Relaxed structures: amorphous Ge18As9Te59.9Se13.1

A learned potential made each cell by melting and quenching, and set its density. DFT then relaxed only the atoms.

A cell of the glass (As8Ge14Se10Te48), relaxed in r2SCAN-D3:
80
Lattice="14.0223 0 0 0 14.0223 0 0 0 14.0223" pbc="T T T"
As 2.411 5.717 0.01
Te 8.954 2.128 0.325
Te 6.05 13.182 0.379
Te 9.932 6.416 0.557
Se 13.473 12.211 0.618
Te 9.705 11.849 0.754
Te 5.791 10.538 0.994
Te 11.606 1.963 1.135
Te 5.459 2.812 1.215
Te 2.067 8.063 1.208
As 11.937 10.57 1.465
Ge 4.166 5.082 1.683
As 8.249 9.903 1.734
Te 5.995 6.984 1.779
Te 13.363 5.334 2.213
Ge 10.645 5.223 3.04
Te 2.316 11.628 3.233
Te 7.299 4.037 3.31
Se 8.931 0.128 3.434
As 2.251 2.714 3.437
Te 0.385 7.647 3.441
Te 4.19 13.61 3.408
Ge 11.132 1.126 3.591
Se 3.122 4.938 3.818
Te 12.012 11.23 4.035
Se 8.174 10.489 4.055
Te 13.256 13.695 4.094
Te 10.82 7.663 4.214
Te 13.852 3.194 4.375
As 8.214 8.164 4.615
Ge 8.196 2.013 4.699
Te 4.268 8.185 5.1
Ge 3.08 10.502 5.432
Te 3.184 1.31 5.452
Se 10.43 2.78 5.527
Te 0.719 9.88 6.408
Se 6.937 1.152 6.501
Te 7.236 5.144 6.47
Te 0.346 5.874 6.642
Se 7.985 8.774 6.911
Te 4.38 12.049 7.044
Te 10.578 12.929 7.027
Te 3.165 3.83 7.462
Ge 10.728 1.436 7.639
As 8.958 6.762 7.767
Te 4.133 7.615 7.777
Ge 1.508 7.865 7.876
Ge 7.08 3.035 7.973
Se 11.731 8.992 8.011
Te 13.396 2.045 8.058
Ge 13.744 4.576 8.811
Te 0.803 12.73 8.841
Ge 2.874 10.776 8.857
Te 9.049 11.927 9.187
Te 4.86 2.939 9.371
Te 9.142 2.379 9.515
Ge 11.171 10.552 9.741
Te 11.479 5.35 9.84
Ge 12.369 7.782 9.981
Te 7.892 6.905 10.136
Te 6.044 9.255 10.238
Te 0.884 8.326 10.396
Te 5.856 13.581 10.354
Se 1.309 4.424 10.627
Ge 13.045 11.918 10.632
Te 1.966 0.471 10.678
Ge 13.612 1.564 10.769
Te 4.19 11.528 11.126
Se 11.028 8.96 11.539
Te 11.718 13.987 11.486
Te 7.989 10.436 11.925
As 13.558 3.651 12.098
As 7.613 13.026 12.213
Te 3.798 7.241 12.325
Te 9.329 4.293 12.749
Te 0.325 10.846 12.661
Te 3.503 2.559 12.949
Te 6.262 6.345 13.143
Te 0.91 2.268 13.926
Te 12.55 7.024 13.951

A cell of the glass (As6Ge15Se11Te48), relaxed in r2SCAN-D3:
80
Lattice="14.0328 0 0 0 14.0328 0 0 0 14.0328" pbc="T T T"
Se 0.526 11.093 0.035
Ge 2.421 9.6 0.065
Te 9.297 0.92 0.195
Te 0.983 2.975 0.548
Te 8.905 9.585 0.456
Ge 6.924 0.124 0.997
Te 9.477 5.579 1.014
Se 11.191 11.75 1.012
As 4.143 6.329 1.186
Te 4.464 10.729 1.244
As 1.934 7.484 1.293
Te 12.068 4.442 1.42
Te 7.355 3.895 1.766
Ge 13.209 11.049 2.005
Te 0.71 0.928 2.429
Te 10.44 1.176 2.643
Te 5.247 1.393 2.637
Te 7.489 12.096 2.573
Te 3.112 4.609 2.948
Se 13.223 8.901 3.04
Te 9.34 7.561 3.273
Ge 10.376 12.576 3.273
Ge 2.799 8.475 3.406
Te 2.823 11.104 3.411
Te 5.453 8.075 3.485
Te 12.957 5.341 3.833
Te 13.338 12.442 4.212
Ge 7.332 4.047 4.356
Ge 6.577 13.946 4.377
Te 8.176 9.829 4.761
Te 1.196 2.012 4.902
Ge 4.905 4.658 4.901
As 13.667 9.842 5.24
Te 9.175 5.624 5.292
Te 1.537 7.307 5.373
Te 12.777 3.19 5.511
Te 8.065 1.774 5.57
As 5.372 10.869 6.036
Te 5.521 7.073 6.107
Se 5.038 13.279 6.11
Se 11.653 8.962 6.196
Te 9.152 11.842 6.389
Te 4.064 3.176 6.844
Ge 3.253 8.057 7.141
Se 3.49 10.403 7.532
Se 11.92 0.109 7.585
Ge 7.085 11.048 7.803
Te 6.673 3.347 7.921
Te 1.71 0.09 8.076
As 9.726 0.621 8.502
Ge 12.066 9.12 8.549
Se 9.721 3.067 8.621
Se 7.528 8.814 8.561
Te 0.47 10.007 8.872
Ge 13.517 0.925 9.142
Te 2.766 6.404 9.086
Te 11.34 6.773 9.264
Te 13.254 3.528 9.49
Te 6.424 12.717 9.653
Te 10.842 10.944 9.919
Te 6.834 5.309 10.012
Ge 8.729 9.595 10.439
Ge 1.599 8.298 10.478
As 2.042 13.553 10.646
Se 10 0.355 10.892
Ge 9.739 2.732 11.01
Te 3.151 1.894 11.102
Se 13.74 13.833 11.215
Te 9.478 7.193 11.494
Te 3.363 9.771 11.689
Te 1.657 4.705 11.803
Te 7.392 11.28 11.92
Te 7.418 3.484 11.975
Te 12.044 3.599 11.96
Te 0.116 7.098 12.215
Te 4.147 5.457 12.755
Te 5.669 13.825 12.852
Te 11.228 8.477 13.303
Te 7.18 7.581 13.581
Te 3.282 1.28 13.799

A cell of the glass (As8Ge14Se10Te47), relaxed in r2SCAN-D3:
79
Lattice="13.9571 0 0 0 13.9571 0 0 0 13.9571" pbc="T T T"
Te 9.722 7.282 0.038
Te 6.974 12.904 0.007
Se 0.716 6.874 0.071
Te 0.897 9.44 0.399
Ge 12.924 13.585 0.484
Te 12.149 2.149 0.589
Te 9.507 1.489 0.81
Te 5.171 1.463 1.127
As 8.285 6.117 1.988
Ge 11.03 11.567 1.957
Te 4.751 11.101 2.07
Ge 1.351 6.117 2.242
Ge 2.576 9.64 2.467
Te 1.716 3.569 2.608
Te 7.148 8.365 2.712
Se 11.32 9.322 2.652
Se 12.901 12.808 2.729
Te 3.579 7.277 2.91
Se 8.893 12.007 2.914
Te 3.892 13.627 2.857
Te 8.642 1.874 3.426
Se 13.586 6.782 3.675
Ge 9.208 9.738 3.671
Te 6.154 4.502 3.858
Te 9.989 5.835 3.971
Te 1.026 10.431 4.442
As 0.042 3.595 4.669
Te 10.76 0.777 4.898
Te 0.523 1.017 5.104
Ge 1.186 7.789 5.353
As 8.23 4.541 5.469
Te 4.519 2.862 5.575
Te 3.612 11.5 5.744
Ge 6.644 9.891 6.148
Te 9.325 9.765 6.203
Te 6.276 12.713 6.28
Se 1.332 4.704 6.433
Te 11.466 3.837 6.838
Te 12.738 8.076 6.797
Se 7.566 6.222 7.131
Te 13.619 12 7.22
Te 9.552 0.309 7.265
Te 2.357 1.397 7.342
As 6.364 2.37 7.434
Ge 13.311 5.533 7.527
Ge 2.146 12.754 7.589
Te 2.544 8.627 8.394
Ge 0.131 9.666 8.47
Ge 6.411 4.644 8.552
Se 6.5 9.722 8.628
Te 3.953 5.371 8.93
As 5.997 12.104 8.854
As 9.85 3.849 9.039
As 12.295 1.12 9.085
Te 4.819 1.282 9.219
Te 9.691 7.785 9.508
Te 8.479 12.338 9.805
Se 2.494 12.255 9.933
Te 13.536 5.528 10.095
Ge 10.916 5.655 10.326
Te 12.255 12.814 10.508
Te 0.37 2.131 10.62
As 10.773 2.205 10.671
Te 8.356 0.998 10.754
Te 7.547 4.522 10.906
Te 13.483 9.488 11.006
Ge 0.743 13.552 11.062
Te 2.862 8.626 11.197
Te 10.689 9.538 11.347
Ge 3.995 6.172 11.411
Te 5.759 9.547 12.12
Te 4.963 12.443 12.142
Te 4.249 2.174 12.471
Te 6.35 6.609 12.571
Te 2.625 4.453 12.894
Te 10.929 5.079 12.894
Te 8.108 10.379 13.495
Se 11.176 12.158 13.591
Te 1.359 13.035 13.567

A cell of the glass (As6Ge14Se11Te47), relaxed in r2SCAN-D3:
78
Lattice="13.9217 0 0 0 13.9217 0 0 0 13.9217" pbc="T T T"
Te 0.311 0.168 0.075
As 4.003 13.464 0.286
Te 8.525 7.487 0.42
Te 1.123 6.368 0.551
Ge 12.53 6.924 0.613
Ge 3.775 11.083 1.025
Te 1.265 10.427 1.173
Te 7.935 3.481 1.4
Te 3.095 2.498 1.517
Te 12.604 1.816 1.639
Te 11.885 9.159 1.806
Ge 9.094 5.703 2.13
Te 5.072 0.6 2.392
Te 6.819 9.267 2.375
Te 11.817 5.324 2.656
Te 9.1 12.91 2.68
Te 1.157 12.528 3.013
Te 3.405 4.438 3.362
Te 4.563 10.585 3.468
Te 11.531 13.91 3.601
Ge 12.766 7.688 3.808
Se 1.222 7.989 3.867
Te 8.928 10.377 3.906
Te 8.404 2.302 3.964
Te 8.326 6.548 4.444
Te 0.651 1.424 4.85
Te 12.192 10.989 5.2
As 0.957 11.229 5.298
Ge 2.17 3.504 5.514
Ge 8.75 4.28 5.626
Se 3.998 6.871 5.791
As 5.658 3.097 5.937
Ge 7.134 11.108 5.896
Te 6.374 0.557 5.963
As 1.713 7.499 6.212
Te 11.884 8.377 6.152
Te 0.361 5.23 6.332
Te 11.108 3.499 6.57
Te 1.368 13.416 6.74
Se 7.284 8.781 6.81
Se 3.87 10.461 7.102
Te 10.126 0.572 7.198
Se 7.19 4.228 7.414
Ge 5.029 8.374 7.387
Te 3.64 2.986 7.615
Te 9.288 11.714 7.634
Te 5.446 13.869 8.48
Te 0.044 2.069 8.705
Te 9.616 6.771 8.9
Ge 11.017 4.552 9.007
Te 2.257 10.341 9.056
Ge 7.51 12.542 9.38
Se 12.924 12.408 9.628
Te 2.667 6.329 9.719
Te 13.233 8.296 9.692
Ge 10.492 1.006 9.761
Te 5.175 7.407 9.78
Se 6.614 10.479 10.203
Se 9.593 3.158 10.33
Te 13.287 4.205 10.391
As 12.797 0.702 10.596
Te 6.381 2.844 10.645
Te 2.904 12.419 10.731
Ge 10.987 7.816 10.865
Te 9.006 13.479 11.316
Te 3.815 2.396 11.477
Te 10.04 10.129 11.627
Ge 12.405 11.265 11.675
Ge 5.074 11.375 11.752
As 2.959 4.839 11.891
Te 0.235 9.378 12.093
Te 7.384 4.872 12.448
Te 11.286 5.787 12.546
Se 6.025 13.189 12.934
Te 4.926 5.93 13.196
Se 4.628 9.6 13.248
Se 12.037 12.794 13.469
Te 0.518 3.754 13.791

A cell of the glass (As8Ge14Se10Te47), relaxed in r2SCAN-D3:
79
Lattice="13.9571 0 0 0 13.9571 0 0 0 13.9571" pbc="T T T"
Te 4.906 8.46 0.35
Te 3.051 13.538 0.284
Te 9.26 2.511 0.482
Ge 12.823 12.709 0.458
Ge 1.432 1.559 0.663
Ge 0.522 7.438 0.666
Te 8.7 8.313 0.888
Ge 11.027 9.456 0.931
Te 10.454 11.988 1.237
Te 0.626 4.946 1.493
Te 2.5 8.923 1.626
Te 6.919 11.803 1.971
Se 0.237 12.315 2.35
Se 5.005 1.664 2.528
Te 12.735 8.282 2.508
Te 6.882 5.683 2.795
Te 11.567 2.953 2.946
As 4.313 5.097 2.872
Ge 3.246 0.028 2.992
Te 1.092 2.156 3.287
Te 4.562 11.454 3.371
Ge 13.551 0.059 3.903
As 11.08 0.599 4.028
Te 10.294 5.124 4.103
As 4.54 3.091 4.381
Te 6.587 7.905 4.644
Te 9.38 8.343 4.6
Te 3.592 6.817 4.758
Te 7.057 3.525 4.992
Te 0.304 6.061 5.08
As 13.846 10.637 5.113
Se 7.633 13.482 5.112
Te 11.333 11.327 5.462
Ge 5.705 12.216 5.629
Te 0.795 12.954 5.996
Ge 6.429 1.234 6.327
Te 11.867 5.365 6.354
Te 10.926 1.37 6.502
Se 4.375 13.897 6.631
Te 0.933 2.349 7.044
Te 6.215 10.041 6.995
Ge 1.391 4.909 7.137
Te 3.945 5.325 7.135
Te 0.095 8.981 7.197
Te 3.432 9.525 7.305
Te 9.629 8.369 7.383
As 11.617 12.939 7.524
Te 8.401 5.874 7.79
Te 9.278 11.801 8.023
Te 7.242 1.846 8.92
Te 0.099 5.97 9.123
Te 13.186 10.548 9.237
Te 13.612 2.059 9.489
Te 1.419 12.386 9.477
Te 10.05 4.782 9.692
Ge 8.346 13.456 9.7
Te 3.129 10.304 9.934
Se 6.277 12.301 10.102
Te 3.348 3.938 10.274
Te 2.976 0.911 10.422
As 5.761 6.192 10.463
Ge 5.471 0.53 10.593
As 0.705 4.062 10.799
Te 6.743 8.621 10.782
Te 10.354 9.642 10.932
Se 3.486 6.588 11.028
Se 9.799 0.06 11.469
As 8.415 2.017 12.008
Ge 9.094 5.586 11.967
Ge 8.82 8.016 12.21
Se 13.472 7.502 12.447
Te 6.67 4.946 12.647
Ge 12.187 9.458 12.742
Se 13.737 11.24 12.789
Te 6.207 1.022 13.034
Te 12.987 1.217 13.59
Te 10.887 4.584 13.575
Te 5.689 11.04 13.612
Se 2.265 3.686 13.891

A cell of the glass (As8Ge15Se11Te50), relaxed in r2SCAN-D3:
84
Lattice="14.2498 0 0 0 14.2498 0 0 0 14.2498" pbc="T T T"
Te 10.752 4.6 0.206
Te 7.629 7.14 0.186
Te 6.911 10.899 0.19
Te 3.377 7.616 0.313
Ge 11.865 9.494 0.311
Te 10.315 13.481 0.365
Se 1.185 11.055 0.731
Te 12.662 11.906 0.962
Te 5.108 3.852 1.447
Te 2.895 0.391 1.609
Te 12.253 2.08 1.642
Ge 8.193 12.66 1.636
Te 1.389 4.398 2.048
Se 10.692 8.41 2.094
Se 6.867 0.316 2.202
As 0.582 14.011 2.728
As 9.958 1.495 2.752
Te 12.994 4.516 2.809
Te 4.281 9.787 3.028
Ge 1.732 10.265 2.99
Te 9.085 3.939 3.392
Te 5.265 5.884 3.41
Te 7.739 7.294 3.439
Te 0.401 8.078 3.47
Te 8.747 11.211 3.691
Ge 12.169 8.755 3.944
Te 1.194 12.261 4.544
Ge 7.043 0.152 4.611
Te 2.487 4.502 4.558
As 2.947 1.905 4.82
Te 10.935 0.358 4.937
Te 0.387 1.329 4.912
As 5.34 11.011 5.169
Te 7.464 2.777 5.399
Te 11.734 10.845 5.435
Se 5.007 13.424 5.438
Te 11.45 6.803 5.512
As 8.887 13.098 5.581
Te 6.741 7.348 6.145
Te 7.826 9.752 6.896
Te 3.55 10.47 6.953
Se 13.514 10.041 7.068
Se 12.642 3.972 7.23
Te 1.369 7.159 7.208
Ge 13.087 7.688 7.344
Te 3.528 1.768 7.361
As 9.253 2.318 7.376
Te 0.686 2.837 8.02
Te 4.421 4.646 8.044
Te 7.618 0.484 8.162
Te 8.848 4.559 8.732
Ge 1.922 5.086 8.71
Te 4.772 7.396 8.842
Te 12.082 0.078 9.015
Ge 11.432 4.725 9.095
Te 9.495 9.121 9.085
Te 5.226 11.079 9.125
Te 1.698 13.188 9.115
Te 12.239 7.117 9.753
Te 8.869 11.592 10.205
Te 5.723 1.249 10.585
Ge 3.122 11.633 10.602
Ge 13.858 13.281 10.596
Te 10.726 1.563 10.902
Te 1.84 9.333 11.015
Se 12.175 3.626 11.068
Se 13.063 11.068 11.06
Ge 6.112 7.387 11.183
Te 1.814 5.502 11.316
Se 5.861 4.949 11.586
Ge 3.64 7.366 11.767
As 6.713 11.808 12.023
As 11.002 11.934 11.952
Te 7.493 0.026 12.321
Te 3.888 2.266 12.514
Te 14.192 0.524 12.714
Te 9.814 6.652 12.812
Se 10.26 9.831 12.819
Se 3.678 12.401 12.78
Ge 2.491 0.217 13.269
Te 8.654 2.957 13.638
Te 13.476 7.669 13.661
Ge 1.429 9.007 13.706
Ge 6.718 4.768 13.811
